Relaxed structures: P-3m1 HfTe2(0001) on F-43m InSb(110)

12 cells of HfTe2(0001) on 5 of InSb(110), with [1-210] along [1-11]; the film is strained by −3.0% and −4.9% in the plane and +3.0% along its normal. The learned potential PET-MAD placed the film on the substrate, for up to three pairs of terminations. DFT then relaxed up to 6 Å on each side of the interface, with the rest of the substrate held and the rest of the film rigid, and the same atoms of each slab alone.

The interface (24 Hf, 50 In, 50 Sb and 48 Te atoms), relaxed in r2SCAN+rVV10:
172
Lattice="-9.2313 6.5275 0 -4.6157 -13.055 0 0 0 50.4" pbc="T T F"
Sb -9.231 -7.957 7.625
Sb -4.616 -7.957 7.625
Sb -9.231 -1.43 7.625
Sb -4.616 -1.43 7.625
Sb -9.231 5.098 7.625
In -6.926 -9.321 8.443
In -11.542 -2.793 8.443
In -6.926 -2.793 8.443
In -2.311 -2.793 8.443
In -6.926 3.734 8.443
In -9.225 -6.583 10.126
In -4.609 -6.583 10.126
In -9.225 -0.055 10.126
In -4.609 -0.055 10.126
In -9.225 6.472 10.126
Sb -11.533 -4.945 10.22
Sb -6.917 -4.945 10.22
Sb -2.302 -4.945 10.22
Sb -6.917 1.583 10.22
Sb -2.302 1.583 10.22
In -6.923 -9.791 12.495
Sb -9.231 -8.159 12.495
Sb -4.616 -8.159 12.495
In -11.539 -3.264 12.495
In -6.923 -3.264 12.495
In -2.308 -3.264 12.495
Sb -9.231 -1.632 12.495
Sb -4.616 -1.632 12.495
In -6.923 3.264 12.495
Sb -9.231 4.896 12.495
In -9.231 -6.528 14.803
In -4.616 -6.528 14.803
Sb -11.539 -4.896 14.803
Sb -6.923 -4.896 14.803
Sb -2.308 -4.896 14.803
In -9.231 0 14.803
In -4.616 0 14.803
In 0 0 14.803
Sb -6.923 1.632 14.803
Sb -2.308 1.632 14.803
In -6.923 -9.791 17.11
Sb -9.231 -8.159 17.11
Sb -4.616 -8.159 17.11
In -11.539 -3.264 17.11
In -6.923 -3.264 17.11
In -2.308 -3.264 17.11
Sb -9.231 -1.632 17.11
Sb -4.616 -1.632 17.11
In -6.923 3.264 17.11
Sb -9.231 4.896 17.11
In -9.231 -6.528 19.418
In -4.616 -6.528 19.418
Sb -11.539 -4.896 19.418
Sb -6.923 -4.896 19.418
Sb -2.308 -4.896 19.418
In -9.231 0 19.418
In -4.616 0 19.418
In 0 0 19.418
Sb -6.923 1.632 19.418
Sb -2.308 1.632 19.418
In -6.923 -9.791 21.726
Sb -9.231 -8.159 21.726
Sb -4.616 -8.159 21.726
In -11.539 -3.264 21.726
In -6.923 -3.264 21.726
In -2.308 -3.264 21.726
Sb -9.231 -1.632 21.726
Sb -4.616 -1.632 21.726
In -6.923 3.264 21.726
Sb -9.231 4.896 21.726
In -9.231 -6.528 24.034
In -4.616 -6.528 24.034
Sb -11.539 -4.896 24.034
Sb -6.923 -4.896 24.034
Sb -2.308 -4.896 24.034
In -9.231 0 24.034
In -4.616 0 24.034
In 0 0 24.034
Sb -6.923 1.632 24.034
Sb -2.308 1.632 24.034
Sb -9.251 -8.227 26.295
Sb -4.607 -8.198 26.325
Sb -9.238 -1.655 26.337
Sb -4.638 -1.719 26.288
Sb -9.234 4.857 26.315
In -6.922 -9.833 26.377
In -11.531 -3.327 26.41
In -6.958 -3.345 26.422
In -2.303 -3.317 26.378
In -6.945 3.189 26.405
In -4.62 -12.593 28.127
In -9.253 -6.118 28.12
In -4.628 -6.064 28.143
In -4.646 0.418 28.076
In -9.238 0.458 28.189
Sb -6.967 -11.227 28.84
Sb -11.535 -4.684 28.904
Sb -6.961 -4.707 28.92
Sb -2.323 -4.628 28.888
Sb -6.904 1.852 28.907
Te -9.486 -8.704 32.158
Te -6.004 -7.065 32.191
Te -12.577 -6.517 32.2
Te -9.114 -4.881 32.182
Te -5.618 -3.254 32.197
Te -12.182 -2.698 32.22
Te -2.167 -1.625 32.206
Te -8.729 -1.073 32.168
Te -5.241 0.55 32.187
Te -8.362 2.734 32.203
Te -6.382 -10.862 32.265
Te -2.561 -5.436 32.272
Hf -8.214 -6.887 33.985
Hf -4.751 -5.253 34.039
Hf -11.291 -4.707 34.02
Hf -7.816 -3.081 33.987
Hf -4.36 -1.446 34.028
Hf -0.903 0.183 34.05
Hf -7.44 0.736 33.994
Hf -3.97 2.363 34.01
Hf -7.057 4.528 33.998
Hf -5.128 -9.054 34.058
Hf -1.291 -3.619 34.056
Hf -10.901 -0.908 34.05
Te -7.337 -8.872 35.833
Te -10.395 -6.721 35.812
Te -6.955 -5.08 35.819
Te -9.996 -2.914 35.833
Te -6.563 -1.27 35.814
Te -3.099 0.365 35.846
Te -9.609 0.899 35.847
Te -6.167 2.534 35.815
Te -4.229 -11.065 35.858
Te -3.859 -7.248 35.869
Te -3.481 -3.44 35.857
Te -9.227 4.713 35.852
Te -6.433 -10.884 39.117
Te -9.51 -8.708 39.117
Te -6.048 -7.076 39.117
Te -12.587 -6.532 39.117
Te -2.586 -5.444 39.117
Te -9.125 -4.9 39.117
Te -5.664 -3.269 39.117
Te -12.203 -2.725 39.117
Te -2.202 -1.637 39.117
Te -8.741 -1.093 39.117
Te -5.279 0.539 39.117
Te -8.356 2.715 39.117
Hf -5.154 -9.085 40.934
Hf -8.231 -6.909 40.934
Hf -4.769 -5.277 40.934
Hf -11.308 -4.733 40.934
Hf -1.307 -3.645 40.934
Hf -7.846 -3.101 40.934
Hf -4.384 -1.469 40.934
Hf -10.923 -0.925 40.934
Hf -0.923 0.163 40.934
Hf -7.461 0.707 40.934
Hf -4 2.339 40.934
Hf -7.077 4.514 40.934
Te -4.269 -11.085 42.752
Te -7.346 -8.909 42.752
Te -3.884 -7.277 42.752
Te -10.423 -6.733 42.752
Te -6.961 -5.101 42.752
Te -3.499 -3.469 42.752
Te -10.038 -2.925 42.752
Te -6.576 -1.294 42.752
Te -3.115 0.338 42.752
Te -9.653 0.882 42.752
Te -6.192 2.514 42.752
Te -9.269 4.69 42.752

The strained slab of P-3m1 HfTe2(0001) alone (24 Hf and 48 Te atoms), relaxed in r2SCAN+rVV10:
72
Lattice="-9.2313 6.5275 0 -4.6157 -13.055 0 0 0 24" pbc="T T F"
Te -6.408 -10.873 6.716
Te -9.485 -8.697 6.716
Te -6.023 -7.065 6.716
Te -12.562 -6.522 6.717
Te -2.562 -5.434 6.717
Te -9.1 -4.889 6.716
Te -5.639 -3.258 6.717
Te -12.178 -2.713 6.716
Te -2.177 -1.626 6.716
Te -8.716 -1.082 6.717
Te -5.254 0.55 6.716
Te -8.331 2.726 6.717
Hf -5.134 -9.064 8.538
Hf -8.211 -6.889 8.538
Hf -4.749 -5.257 8.538
Hf -11.288 -4.713 8.537
Hf -1.288 -3.625 8.538
Hf -7.826 -3.081 8.538
Hf -4.365 -1.449 8.538
Hf -10.903 -0.905 8.538
Hf -0.903 0.182 8.538
Hf -7.442 0.727 8.538
Hf -3.98 2.358 8.538
Hf -7.057 4.534 8.538
Te -4.244 -11.065 10.353
Te -7.321 -8.889 10.353
Te -3.86 -7.258 10.353
Te -10.398 -6.713 10.353
Te -6.937 -5.083 10.353
Te -3.475 -3.45 10.353
Te -10.014 -2.906 10.353
Te -6.552 -1.273 10.353
Te -3.091 0.358 10.353
Te -9.629 0.902 10.353
Te -6.168 2.533 10.353
Te -9.245 4.709 10.353
Te -6.427 -10.898 13.663
Te -9.505 -8.723 13.663
Te -6.043 -7.091 13.663
Te -12.582 -6.547 13.663
Te -2.581 -5.459 13.663
Te -9.12 -4.915 13.663
Te -5.658 -3.283 13.663
Te -12.197 -2.739 13.663
Te -2.196 -1.651 13.663
Te -8.735 -1.107 13.663
Te -5.274 0.525 13.663
Te -8.351 2.701 13.663
Hf -5.148 -9.099 15.48
Hf -8.225 -6.923 15.48
Hf -4.764 -5.291 15.48
Hf -11.303 -4.747 15.48
Hf -1.302 -3.659 15.48
Hf -7.841 -3.115 15.48
Hf -4.379 -1.484 15.48
Hf -10.918 -0.94 15.48
Hf -0.917 0.148 15.48
Hf -7.456 0.692 15.48
Hf -3.994 2.324 15.48
Hf -7.072 4.5 15.48
Te -4.263 -11.099 17.297
Te -7.34 -8.923 17.297
Te -3.878 -7.292 17.297
Te -10.417 -6.748 17.297
Te -6.956 -5.116 17.297
Te -3.494 -3.484 17.297
Te -10.033 -2.94 17.297
Te -6.571 -1.308 17.297
Te -3.109 0.324 17.297
Te -9.648 0.868 17.297
Te -6.186 2.5 17.297
Te -9.264 4.676 17.297
